Relaxed structures: Pnna GeAsSe(001) on Immm CsO(010)

3 cells of GeAsSe(001) on 5 of CsO(010), with [1-10] along [201]; the film is strained by +3.2% and −0.3% in the plane and −1.4% along its normal. The learned potential PET-MAD placed the film on the substrate, for up to three pairs of terminations. DFT then relaxed up to 6 Å on each side of the interface, with the rest of the substrate held and the rest of the film rigid, and the same atoms of each slab alone.

The interface (48 As, 60 Cs, 48 Ge, 60 O and 48 Se atoms), relaxed in r2SCAN+rVV10:
264
Lattice="-8.5614 7.4847 0 -12.8421 -7.4847 0 0 0 56" pbc="T T F"
O -12.845 -7.478 7.535
O -17.125 0.007 7.535
O -12.845 0.007 7.535
O -8.564 0.007 7.535
O -4.283 0.007 7.535
Cs -10.707 -5.69 8.08
Cs -19.263 -1.786 8.072
Cs -14.982 -1.786 8.072
Cs -10.702 -1.786 8.072
Cs -6.421 -1.787 8.072
Cs -14.988 1.795 8.08
Cs -10.707 1.794 8.08
Cs -6.426 1.795 8.08
Cs -2.146 1.795 8.08
Cs -10.702 5.698 8.072
O -17.124 -0.004 9.038
O -12.843 -0.004 9.038
O -8.562 -0.004 9.038
O -4.282 -0.004 9.038
O -8.562 7.48 9.038
O -14.984 -3.743 10.568
O -10.703 -3.743 10.568
O -6.422 -3.743 10.568
O -10.703 3.742 10.568
O -6.422 3.742 10.568
Cs -12.841 -5.585 11.348
Cs -17.127 -1.895 11.348
Cs -12.846 -1.895 11.348
Cs -8.566 -1.895 11.348
Cs -4.285 -1.895 11.348
Cs -17.122 1.9 11.348
Cs -12.841 1.9 11.348
Cs -8.56 1.9 11.348
Cs -4.279 1.9 11.348
Cs -8.566 5.59 11.348
O -14.982 -3.742 12.079
O -10.702 -3.742 12.079
O -6.421 -3.742 12.079
O -10.702 3.742 12.079
O -6.421 3.742 12.079
O -17.123 0 13.764
O -12.842 0 13.764
O -8.561 0 13.764
O -4.281 0 13.764
O 0 0 13.764
Cs -10.702 -5.622 14.517
Cs -19.263 -1.863 14.517
Cs -14.982 -1.863 14.517
Cs -10.702 -1.863 14.517
Cs -6.421 -1.863 14.517
Cs -14.982 1.863 14.517
Cs -10.702 1.863 14.517
Cs -6.421 1.863 14.517
Cs -2.14 1.863 14.517
Cs -10.702 5.622 14.517
O -17.123 0 15.27
O -12.842 0 15.27
O -8.561 0 15.27
O -4.281 0 15.27
O 0 0 15.27
O -14.982 -3.742 16.956
O -10.702 -3.742 16.956
O -6.421 -3.742 16.956
O -10.702 3.742 16.956
O -6.421 3.742 16.956
Cs -12.842 -5.605 17.709
Cs -17.123 -1.88 17.709
Cs -12.842 -1.88 17.709
Cs -8.561 -1.88 17.709
Cs -4.281 -1.88 17.709
Cs -17.123 1.88 17.709
Cs -12.842 1.88 17.709
Cs -8.561 1.88 17.709
Cs -4.281 1.88 17.709
Cs -8.561 5.605 17.709
O -14.982 -3.742 18.462
O -10.702 -3.742 18.462
O -6.421 -3.742 18.462
O -10.702 3.742 18.462
O -6.421 3.742 18.462
O -17.133 -0.012 20.163
O -12.844 -0.014 20.167
O -8.548 0.007 20.155
O -4.251 -0.009 20.205
O -0.022 -0.014 20.206
Cs -10.73 -5.653 20.922
Cs -14.996 -1.875 20.915
Cs -10.695 -1.868 20.878
Cs -6.391 -1.867 20.89
Cs -14.982 1.831 20.903
Cs -10.697 1.832 20.936
Cs -6.393 1.837 20.933
Cs -10.697 5.597 20.945
Cs -6.433 5.612 20.911
Cs -2.137 1.84 20.981
O -8.547 -0.025 21.641
O -17.133 -0.015 21.65
O -12.844 -0.032 21.655
O -4.264 -0.032 21.694
O -8.57 7.451 21.695
O -10.735 -3.73 23.191
O -14.925 3.724 23.183
O -6.404 3.736 23.224
O -14.986 -3.712 23.318
O -10.675 3.686 23.305
Cs -12.829 -1.888 24.143
Cs -8.497 -1.937 24.076
Cs -17.165 1.974 24.142
Cs -4.232 -1.952 24.243
Cs -17.156 -1.858 24.179
Cs -12.847 1.911 24.202
Cs -8.507 1.882 24.211
Cs -8.546 5.544 24.234
Cs -12.854 -5.507 24.314
Cs -4.278 1.96 24.303
O -10.695 -3.68 24.66
O -14.966 3.728 24.653
O -6.409 3.758 24.698
O -15.003 -3.66 24.787
O -10.658 3.685 24.776
Se -17.28 -3.294 27.439
Se -9.582 -1.708 27.427
Se -5.935 -0.699 27.368
Se -19.478 0.734 27.366
Se -15.828 1.754 27.42
Se -8.126 3.332 27.441
As -12.815 -3.541 27.646
As -12.597 3.583 27.643
As -14.041 -1.412 27.691
As -2.608 1.083 27.679
As -11.367 1.455 27.683
As -9.96 6.439 27.682
Ge -7.745 -1.213 28.864
Ge -17.663 1.249 28.86
Ge -6.281 3.761 28.889
Ge -20.814 -0.393 29.033
Ge -4.595 0.428 29.033
Ge -10.882 -2.89 29.066
Ge -15.983 -2.112 29.076
Ge -9.425 2.153 29.076
Ge -14.527 2.927 29.064
Ge -14.118 -4.959 29.238
Ge -11.291 4.995 29.239
Ge -12.7 0.021 29.262
As -9.48 -4.362 30.45
As -7.368 -3.089 30.451
As -17.342 -0.614 30.473
As -8.069 0.652 30.474
As -5.945 1.892 30.477
As -6.622 5.628 30.479
Se -12.775 -6.253 30.684
Se -11.406 -1.288 30.742
Se -4.072 -1.196 30.685
Se -14.004 1.324 30.74
Se -15.398 -3.685 30.755
Se -10.019 3.717 30.759
Se -12.132 -3.772 33.32
Se -14.719 -1.186 33.314
Se -10.705 1.218 33.32
Se -3.303 1.309 33.314
Se -13.292 3.804 33.314
Se -9.278 6.208 33.32
As -8.782 -1.843 33.558
As -6.621 -0.604 33.552
As -18.771 0.652 33.558
As -16.61 1.89 33.552
As -7.356 3.147 33.558
As -5.194 4.385 33.552
Ge -13.424 -2.475 34.808
Ge -2.009 0.02 34.808
Ge -11.997 2.515 34.808
Ge -11.548 -5.358 34.995
Ge -5.302 -2.094 34.989
Ge -10.121 -0.369 34.995
Ge -15.29 0.401 34.989
Ge -3.875 2.896 34.989
Ge -8.694 4.621 34.995
Ge -8.421 -3.723 35.139
Ge -18.409 -1.228 35.139
Ge -6.994 1.266 35.139
As -13.5 -6.036 36.386
As -14.763 -3.916 36.38
As -3.348 -1.421 36.38
As -12.073 -1.046 36.386
As -13.336 1.074 36.38
As -10.646 3.944 36.386
Se -10.217 -4.197 36.623
Se -6.626 -3.255 36.624
Se -16.614 -0.76 36.624
Se -8.79 0.792 36.623
Se -5.199 1.735 36.624
Se -7.363 5.782 36.623
Se -17.327 -3.252 39.148
Se -5.912 -0.757 39.148
Se -15.9 1.738 39.148
Se -9.506 -1.704 39.151
Se -19.494 0.791 39.151
Se -8.079 3.286 39.151
As -12.786 -3.545 39.376
As -14.049 -1.423 39.386
As -2.634 1.072 39.386
As -11.359 1.445 39.376
As -12.622 3.567 39.386
As -9.932 6.435 39.376
Ge -7.709 -1.231 40.631
Ge -17.697 1.264 40.631
Ge -6.282 3.759 40.631
Ge -10.836 -2.875 40.775
Ge -15.998 -2.097 40.783
Ge -20.824 -0.381 40.775
Ge -4.583 0.398 40.783
Ge -9.409 2.114 40.775
Ge -14.571 2.893 40.783
Ge -14.129 -4.977 40.957
Ge -12.702 0.013 40.957
Ge -11.275 5.003 40.957
As -9.502 -4.348 42.218
As -7.346 -3.107 42.209
As -17.334 -0.612 42.209
As -8.075 0.641 42.218
As -5.919 1.882 42.209
As -6.648 5.631 42.218
Se -12.836 -6.274 42.447
Se -11.409 -1.284 42.447
Se -9.982 3.706 42.447
Se -15.425 -3.69 42.451
Se -4.01 -1.195 42.451
Se -13.998 1.3 42.451
Se -12.089 -3.756 45.045
Se -14.731 -1.202 45.046
Se -10.662 1.234 45.045
Se -3.316 1.293 45.046
Se -13.304 3.788 45.046
Se -9.235 6.224 45.045
As -8.773 -1.852 45.329
As -6.63 -0.612 45.331
As -18.761 0.643 45.329
As -16.619 1.882 45.331
As -7.346 3.138 45.329
As -5.203 4.377 45.331
Ge -13.409 -2.478 46.518
Ge -1.993 0.017 46.518
Ge -11.982 2.512 46.518
Ge -11.55 -5.348 46.73
Ge -5.284 -2.107 46.733
Ge -10.123 -0.359 46.73
Ge -15.273 0.388 46.733
Ge -3.857 2.883 46.733
Ge -8.696 4.631 46.73
Ge -8.417 -3.727 46.914
Ge -18.405 -1.232 46.914
Ge -6.99 1.263 46.914
As -13.51 -6.034 48.094
As -14.74 -3.907 48.091
As -3.325 -1.412 48.091
As -12.083 -1.044 48.094
As -13.313 1.083 48.091
As -10.656 3.946 48.094
Se -10.219 -4.225 48.376
Se -6.616 -3.235 48.378
Se -16.604 -0.74 48.378
Se -8.793 0.765 48.376
Se -5.189 1.755 48.378
Se -7.366 5.755 48.376

The strained slab of Pnna GeAsSe(001) alone (48 As, 48 Ge and 48 Se atoms), relaxed in r2SCAN+rVV10:
144
Lattice="-8.5614 7.4847 0 -12.8421 -7.4847 0 0 0 34.56" pbc="T T F"
Se -17.308 -3.25 6.793
Se -9.527 -1.72 6.793
Se -5.893 -0.754 6.792
Se -19.515 0.776 6.793
Se -15.88 1.741 6.792
Se -8.101 3.271 6.793
As -12.801 -3.55 7.068
As -14.033 -1.419 7.069
As -2.619 1.077 7.069
As -11.374 1.44 7.068
As -12.606 3.572 7.068
As -9.946 6.431 7.069
Ge -7.71 -1.236 8.244
Ge -17.698 1.259 8.245
Ge -6.284 3.753 8.245
Ge -10.843 -2.869 8.435
Ge -15.993 -2.099 8.434
Ge -20.83 -0.374 8.435
Ge -4.578 0.396 8.434
Ge -9.416 2.121 8.435
Ge -14.565 2.891 8.433
Ge -14.129 -4.98 8.646
Ge -12.702 0.011 8.645
Ge -11.277 5.002 8.646
As -9.486 -4.356 9.839
As -7.361 -3.107 9.837
As -17.349 -0.611 9.839
As -8.058 0.634 9.838
As -5.933 1.883 9.839
As -6.631 5.623 9.839
Se -12.814 -6.27 10.117
Se -15.447 -3.69 10.114
Se -11.389 -1.28 10.117
Se -4.033 -1.194 10.115
Se -14.02 1.3 10.114
Se -9.962 3.71 10.116
Se -12.141 -3.785 12.717
Se -14.728 -1.199 12.712
Se -10.714 1.205 12.717
Se -3.312 1.296 12.712
Se -13.301 3.791 12.712
Se -9.287 6.195 12.717
As -6.63 -0.617 12.95
As -16.619 1.877 12.95
As -5.203 4.372 12.95
As -8.791 -1.856 12.955
As -18.78 0.639 12.955
As -7.365 3.134 12.955
Ge -13.433 -2.488 14.206
Ge -2.018 0.007 14.206
Ge -12.006 2.502 14.206
Ge -11.557 -5.371 14.393
Ge -5.311 -2.107 14.387
Ge -10.13 -0.382 14.393
Ge -15.299 0.388 14.387
Ge -3.884 2.883 14.387
Ge -8.703 4.608 14.393
Ge -8.43 -3.736 14.536
Ge -18.418 -1.241 14.536
Ge -7.003 1.253 14.536
As -13.509 -6.049 15.784
As -14.772 -3.928 15.777
As -3.357 -1.434 15.777
As -12.082 -1.059 15.784
As -13.345 1.061 15.777
As -10.655 3.931 15.784
Se -10.226 -4.21 16.021
Se -6.635 -3.268 16.022
Se -16.624 -0.773 16.022
Se -8.799 0.779 16.021
Se -5.208 1.722 16.022
Se -7.372 5.769 16.021
Se -17.336 -3.265 18.546
Se -9.515 -1.717 18.549
Se -5.921 -0.77 18.546
Se -19.503 0.778 18.549
Se -15.909 1.725 18.546
Se -8.088 3.273 18.549
As -12.795 -3.558 18.774
As -14.058 -1.436 18.784
As -2.643 1.059 18.784
As -11.368 1.432 18.774
As -12.631 3.554 18.784
As -9.941 6.422 18.774
Ge -7.718 -1.244 20.028
Ge -17.706 1.251 20.028
Ge -6.291 3.746 20.028
Ge -10.845 -2.889 20.172
Ge -16.007 -2.11 20.18
Ge -20.833 -0.394 20.172
Ge -4.592 0.385 20.18
Ge -9.418 2.101 20.172
Ge -14.58 2.88 20.18
Ge -14.138 -4.99 20.355
Ge -12.711 0 20.355
Ge -11.284 4.99 20.355
As -9.511 -4.361 21.616
As -7.355 -3.12 21.607
As -17.343 -0.625 21.607
As -8.084 0.628 21.616
As -5.928 1.869 21.607
As -6.657 5.618 21.616
Se -12.845 -6.286 21.844
Se -15.434 -3.703 21.849
Se -11.418 -1.297 21.844
Se -4.019 -1.208 21.849
Se -14.007 1.287 21.849
Se -9.991 3.693 21.844
Se -12.098 -3.769 24.443
Se -14.74 -1.215 24.443
Se -10.671 1.221 24.443
Se -3.325 1.28 24.443
Se -13.313 3.775 24.443
Se -9.244 6.211 24.443
As -8.782 -1.865 24.726
As -6.639 -0.626 24.729
As -18.77 0.63 24.726
As -16.628 1.869 24.729
As -7.355 3.125 24.726
As -5.212 4.364 24.729
Ge -13.418 -2.491 25.916
Ge -2.002 0.004 25.916
Ge -11.991 2.499 25.916
Ge -11.559 -5.361 26.127
Ge -5.293 -2.12 26.131
Ge -10.132 -0.372 26.127
Ge -15.282 0.375 26.131
Ge -3.866 2.87 26.131
Ge -8.705 4.618 26.127
Ge -8.426 -3.74 26.312
Ge -18.414 -1.245 26.312
Ge -6.999 1.25 26.312
As -13.519 -6.046 27.491
As -14.749 -3.92 27.489
As -3.334 -1.425 27.489
As -12.092 -1.057 27.491
As -13.322 1.07 27.489
As -10.666 3.933 27.491
Se -10.229 -4.238 27.774
Se -6.625 -3.248 27.776
Se -16.613 -0.753 27.776
Se -8.802 0.752 27.774
Se -5.198 1.742 27.776
Se -7.375 5.742 27.774
